Relaxed structures: amorphous Zr50La25Ti25 oxide

A learned potential made each cell by melting and quenching, and DFT then relaxed it at 0 K.

A cell of the glass, with its volume free (La8O64Ti9Zr17), relaxed in r2SCAN+rVV10:
98
Lattice="10.7746 0 0 0 10.7746 0 0 0 10.7746" pbc="T T T"
Ti 8.149 10.497 -0.001
O 10.373 3.42 0.238
O 6.166 9.75 0.65
La 3.794 0.101 0.758
O 2.095 3.466 0.823
Zr 0.763 5.18 0.808
Zr 8.316 6.314 0.911
O 8.621 8.555 0.872
O 7.024 4.827 1.08
O 4.113 7.939 1.172
Zr 0.521 2.039 1.396
Zr 5.066 5.734 1.442
O 6.494 7.274 1.417
O 1.106 7.14 1.573
La 6.807 2.545 1.653
O 8.011 0.172 1.856
O 2.067 9.644 2.047
O 3.047 5.55 2.075
La 10.496 8.877 2.12
O 4.948 3.817 2.22
O 9.757 5.566 2.173
O 2.423 1.533 2.443
O 9.287 2.449 2.502
Zr 7.051 8.996 2.464
O 5.117 1.021 2.551
Zr 2.735 7.623 2.602
Zr 3.053 3.524 2.718
O 0.006 0.439 2.844
O 0.836 3.717 2.773
Ti 8.966 0.819 3.467
Zr 9.869 4.206 3.629
O 7.864 7.18 3.563
O 5.234 6.335 3.693
O 8.663 9.671 3.771
Zr 1.925 0.05 3.855
O 5.748 9.488 3.911
O 7.226 1.441 4.006
O 7.845 4.232 4.05
Ti 5.434 0.574 4.233
O 10.467 7.814 4.333
O 2.61 8.949 4.345
Ti 6.739 5.823 4.519
O 2.349 6.655 4.605
O 3.276 3.722 4.727
O 3.643 0.577 4.771
O 9.408 1.694 5.145
O 1.466 1.761 5.255
O 0.072 4.696 5.326
Zr 8.638 8.261 5.328
O 0.5 10.191 5.388
O 5.435 2.031 5.525
Zr 7.329 2.806 5.683
La 4.545 8.042 5.674
Zr 1.045 8.099 5.788
O 6.269 4.547 5.906
O 6.878 7.093 5.916
Zr 2.392 5.18 5.972
Ti 0.087 1.032 6.083
Zr 3.48 2.177 6.192
O 7.746 9.801 6.293
O 5.15 10.174 6.62
O 8.758 3.649 6.907
O 9.97 8.357 6.908
O 3.881 6.053 7.039
O 2.266 3.526 7.095
Ti 10.159 4.919 7.095
O 1.047 6.394 7.08
O 2.639 8.83 7.062
O 7.209 1.446 7.52
Ti 6.783 10.454 7.622
O 8.896 6.15 7.677
O 2.705 0.789 7.75
O 10.656 0.937 7.918
O 4.605 2.853 7.949
La 6.227 5.489 8.048
Ti 3.826 10.138 8.043
O 0.078 3.995 8.395
O 4.916 8.288 8.491
Zr 9.302 7.706 8.892
O 5.267 0.177 9.003
La 2.616 7.243 8.984
La 9.129 2.606 9.079
O 7.829 9.517 9.086
Ti 5.773 2.142 9.155
O 6.911 3.612 9.229
Zr 0.885 10.563 9.293
La 2.535 3.188 9.352
O 0.276 8.669 9.432
O 2.807 9.675 9.629
O 7.424 6.972 9.721
O 1.852 5.402 9.954
O 4.866 6.106 10.203
O 7.4 1.307 10.321
Zr 5.798 8.085 10.278
O 9.9 6.311 10.382
O 9.944 0.259 10.606
O 1.636 1.141 10.581
O 4.706 2.24 10.621

A cell of the glass, with its volume free (La10O67Ti8Zr18), relaxed in r2SCAN+rVV10:
103
Lattice="11.0413 0 0 0 11.0413 0 0 0 11.0413" pbc="T T T"
Zr 1.459 3.361 0.11
O 8.157 8.29 0.051
Ti 7.324 10.15 0.061
O 5.863 0.466 0.175
Zr 9.867 1.444 0.192
Zr 2.454 6.79 0.154
O 1.212 8.503 0.186
Zr 1.867 0.024 0.645
O 3.857 10.303 0.924
O 8.648 10.981 0.867
O 5.024 3.029 1.044
O 8.715 6.015 1.148
O 0.597 1.61 1.224
Ti 4.814 1.26 1.61
Zr 5.456 5.046 1.573
O 3.635 5.727 1.629
O 6.589 9.448 1.649
O 10.083 8.721 1.652
O 8.868 2.377 1.912
O 0.799 6.458 1.873
O 1.547 3.916 2.087
Zr 8.147 7.892 2.117
O 2.784 8.003 2.141
Ti 0.806 8.303 2.097
Zr 4.683 8.562 2.093
O 3.076 1.287 2.334
La 10.205 4.738 2.341
O 6.189 7.003 2.432
O 1.186 10.257 2.448
La 9.974 0.054 3.14
O 5.9 1.346 3.052
O 6.571 4.349 3.063
Zr 7.639 2.618 3.443
Zr 2.021 2.568 3.592
La 2.399 5.964 3.718
O 9.032 6.72 3.72
O 8.427 9.2 3.751
O 4.47 9.597 3.781
O 0.833 8.026 3.99
O 0.222 1.794 4.202
O 3.62 3.815 4.159
O 9.059 3.867 4.263
O 8.294 1.034 4.44
La 6.557 10.438 4.606
O 0.93 4.285 4.699
O 4.44 6.755 4.679
La 2.187 10.165 4.741
La 6.856 5.981 4.75
Zr 10.033 8.113 4.953
O 10.621 10.051 5.152
O 2.869 1.506 5.262
Zr 10.497 3.2 5.579
Zr 4.457 2.822 5.696
O 6.364 3.759 5.762
O 6.267 8.241 5.996
O 5.438 1.011 6.126
O 0.041 6.97 6.336
Ti 4.428 7.667 6.268
O 2.763 8.419 6.358
O 8.213 5.626 6.697
O 8.94 8.174 6.77
O 7.512 10.646 6.912
O 8.887 2.968 6.956
O 1.563 10.52 7.022
O 0.118 1.935 7.096
O 10.773 4.736 7.339
O 4.211 6.192 7.273
O 3.614 3.307 7.418
Ti 7.369 4.024 7.394
Ti 9.769 6.417 7.446
La 10.04 10.823 7.387
Ti 6.211 0.701 7.766
Zr 7.216 8.779 7.823
La 2.305 1.368 8.041
La 2.039 5.265 8.07
Ti 1.962 8.998 8.14
O 4.914 8.597 8.205
O 6.761 2.286 8.302
O 6.003 4.779 8.375
O 0.253 8.942 8.544
O 4.599 0.712 8.711
Zr 10.176 3.221 8.671
O 1.224 3.219 9.047
O 7.009 7.156 8.985
O 8.561 4.462 9.109
O 2.544 7.38 9.074
Zr 5.01 6.577 9.175
O 8.882 9.695 9.153
O 9.469 1.434 9.293
O 9.847 6.91 9.29
O 6.516 10.17 9.299
O 2.578 10.215 9.485
La 4.999 3.11 9.677
O 3.741 5.15 9.932
Zr 4.538 9.986 9.969
Zr 8.168 6.059 10.269
Zr 10.223 8.855 10.371
O 1.289 5.342 10.537
O 2.738 1.756 10.668
O 0.029 10.79 10.686
O 10.426 3.433 10.886
O 6.253 5.437 10.856
O 4.521 7.945 10.875

A cell of the glass, with its volume free (La8O64Ti9Zr17), relaxed in r2SCAN+rVV10:
98
Lattice="10.8203 0 0 0 10.8203 0 0 0 10.8203" pbc="T T T"
O 7.117 6.978 0.011
O 9.795 2.922 0.195
Zr 0.261 7.007 0.227
O 4.374 3.523 0.347
O 7.474 4.186 0.322
O 4.084 9.309 0.367
O 5.926 1.409 0.527
Zr 0.766 3.868 0.55
O 6.94 9.368 0.656
O 1.624 1.936 0.787
Zr 3.58 5.294 0.929
Zr 5.548 7.876 1.202
O 9.457 8.109 1.234
O 8.487 0.981 1.426
Zr 6.044 3.256 1.475
O 10.565 5.492 1.517
O 1.316 8.118 1.537
O 5.668 5.4 1.705
Zr 0.024 9.632 1.825
Zr 6.566 0.084 1.959
O 2.262 4.34 2.092
La 8.406 5.839 2.274
O 3.931 6.898 2.345
O 3.675 1.447 2.362
O 1.876 10.476 2.431
Ti 1.79 1.481 2.573
O 0.109 2.928 2.675
Ti 9.352 2.05 2.789
O 8.041 3.471 2.787
O 5.273 9.493 2.817
O 6.679 7.312 2.886
O 10.411 0.457 3.094
O 6.195 1.588 3.39
O 5.273 3.759 3.355
O 7.72 10.195 3.541
Ti 5.207 5.764 3.588
La 2.82 8.587 3.583
O 0.022 8.972 3.981
Zr 4.237 2.055 4.253
O 2.221 2.269 4.278
La 1.273 4.483 4.269
Zr 6.581 8.703 4.356
O 6.893 5.316 4.506
O 9.801 5.817 4.456
O 8.82 1.735 4.629
Zr 7.079 3.204 4.641
O 3.769 5.167 4.61
O 1.487 6.849 4.58
O 4.812 7.522 4.74
Zr 9.397 10.281 4.662
Ti 10.63 7.349 4.982
O 8.523 8.291 5.108
O 4.302 0.663 5.661
O 5.297 3.16 5.892
O 3.177 9.182 6.318
O 6.034 9.176 6.255
O 7.952 3.546 6.42
O 10.731 3.14 6.522
La 8.204 6.034 6.505
O 9.819 10.684 6.52
Zr 4.214 4.892 6.606
Ti 4.451 7.957 6.585
O 2.326 4.147 6.739
O 10.588 7.211 6.808
O 1.712 0.529 6.863
O 5.859 6.398 6.899
O 7.342 0.836 7.022
Zr 9.205 1.874 6.959
Ti 3.439 0.186 7.205
O 3.26 6.625 7.196
Zr 1.466 2.437 7.699
Zr 6.732 9.97 7.985
O 3.456 1.906 8.159
La 5.995 2.496 8.155
La 1.255 5.761 8.191
La 0.386 9.667 8.305
O 4.937 4.63 8.525
O 4.904 8.36 8.486
O 5.25 0.246 8.633
O 10.602 1.268 8.567
O 7.643 5.172 8.646
O 7.462 8.006 8.556
O 8.362 2.489 8.916
Zr 5.985 6.39 9.017
O 2.744 10.149 8.992
O 1.327 3.493 9.351
O 8.311 10.29 9.424
O 1.714 7.811 9.47
O 9.937 8.001 9.594
Ti 3.43 8.549 9.684
Ti 8.696 4.162 9.828
O 10.173 5.273 9.783
Zr 9.379 1.066 10.283
Ti 8.267 8.437 10.257
O 4.438 6.82 10.453
La 3.625 1.042 10.645
O 1.866 5.595 10.673
O 10.745 10.482 10.818

A cell of the glass, with its volume free (La10O67Ti8Zr18), relaxed in r2SCAN+rVV10:
103
Lattice="11.1364 0 0 0 11.1364 0 0 0 11.1364" pbc="T T T"
La 5.004 5.863 0.03
O 6.067 8.223 0.123
La 8.281 7.978 0.185
La 7.937 0.725 0.277
O 1.728 1.256 0.292
Zr 9.04 4.059 0.482
O 9.666 10.154 0.495
O 9.868 2.001 0.992
Zr 2.166 8.045 1.012
O 0.008 4.446 1.057
O 7.192 4.967 1.07
O 3.463 9.774 1.213
O 5.876 10.889 1.214
O 0.898 9.769 1.417
La 2.358 3.357 1.74
O 4.617 4.252 1.698
Zr 5.3 8.965 1.81
O 4.062 7.243 1.863
O 6.867 2.041 1.999
O 3.667 1.155 2.198
O 9.814 7.732 2.203
O 1.625 6.405 2.273
Zr 10.106 9.608 2.44
Zr 6.368 3.905 2.563
O 9.107 3.939 2.638
O 6.816 7.538 2.551
Ti 10.341 2.485 2.688
Zr 2.252 10.864 2.675
O 0.817 1.259 2.873
Zr 5.562 0.844 3.023
O 8.193 10.013 2.95
La 10.529 5.795 3.338
O 2.439 8.727 3.439
O 0.608 3.694 3.537
Zr 3.113 6.641 3.655
O 5.428 9.953 3.705
O 9.611 1.389 3.915
O 5.089 2.623 3.975
O 0.161 10.022 4.019
O 3.065 4.555 4.084
Ti 6.781 6.883 4.162
O 6.061 5.079 4.255
O 6.985 0.741 4.551
O 8.435 5.968 4.631
Ti 7.423 10.059 4.619
O 2.4 0.007 4.662
O 4.851 7.279 4.698
Zr 0.237 0.761 4.961
Ti 1.56 3.973 5.225
O 7.739 3.131 5.278
O 1.964 6.896 5.294
O 7.033 8.319 5.287
Zr 1.53 9.014 5.338
Zr 4.666 3.857 5.487
Ti 8.29 1.427 5.75
O 1.459 2.251 5.76
O 0.111 4.923 5.804
O 8.786 10.466 5.759
O 10.906 8.047 5.934
Ti 5.05 8.766 5.883
Ti 7.85 4.806 5.988
O 3.398 9.355 6.303
O 5.918 10.316 6.312
O 10.044 1.585 6.36
O 2.901 4.372 6.586
O 0.768 10.628 6.57
O 6.067 4.734 6.794
La 3.13 0.682 6.875
O 4.696 2.397 6.881
Zr 0.714 6.502 7.03
O 7.738 6.438 7.178
O 7.494 1.108 7.404
O 8.772 4.097 7.477
La 10.031 9.52 7.611
O 5.18 7.958 7.655
O 1.738 8.069 7.737
Ti 6.011 6.309 7.969
La 10.896 2.499 8.239
O 10.285 6.989 8.337
Zr 6.528 10.557 8.263
O 2.084 2.169 8.479
O 1.231 5.111 8.543
La 6.402 2.892 8.655
O 4.425 10.442 8.694
Zr 3.012 3.938 8.807
O 4.588 5.373 8.759
Zr 8.907 5.667 8.79
Zr 3.224 8.742 8.826
O 7.983 9.455 9.009
O 10.518 0.385 9.239
O 6.972 6.083 9.54
O 6.298 0.755 9.739
O 10.202 4.176 9.696
O 2.002 10.077 9.816
O 4.403 2.842 9.905
O 7.947 2.908 10.388
O 3.376 7.619 10.427
Zr 0.549 5.502 10.538
La 4.016 0.62 10.757
O 2.443 4.633 10.779
Zr 0.5 11 10.803
O 9.342 6.043 10.852
O 0.715 7.428 10.932
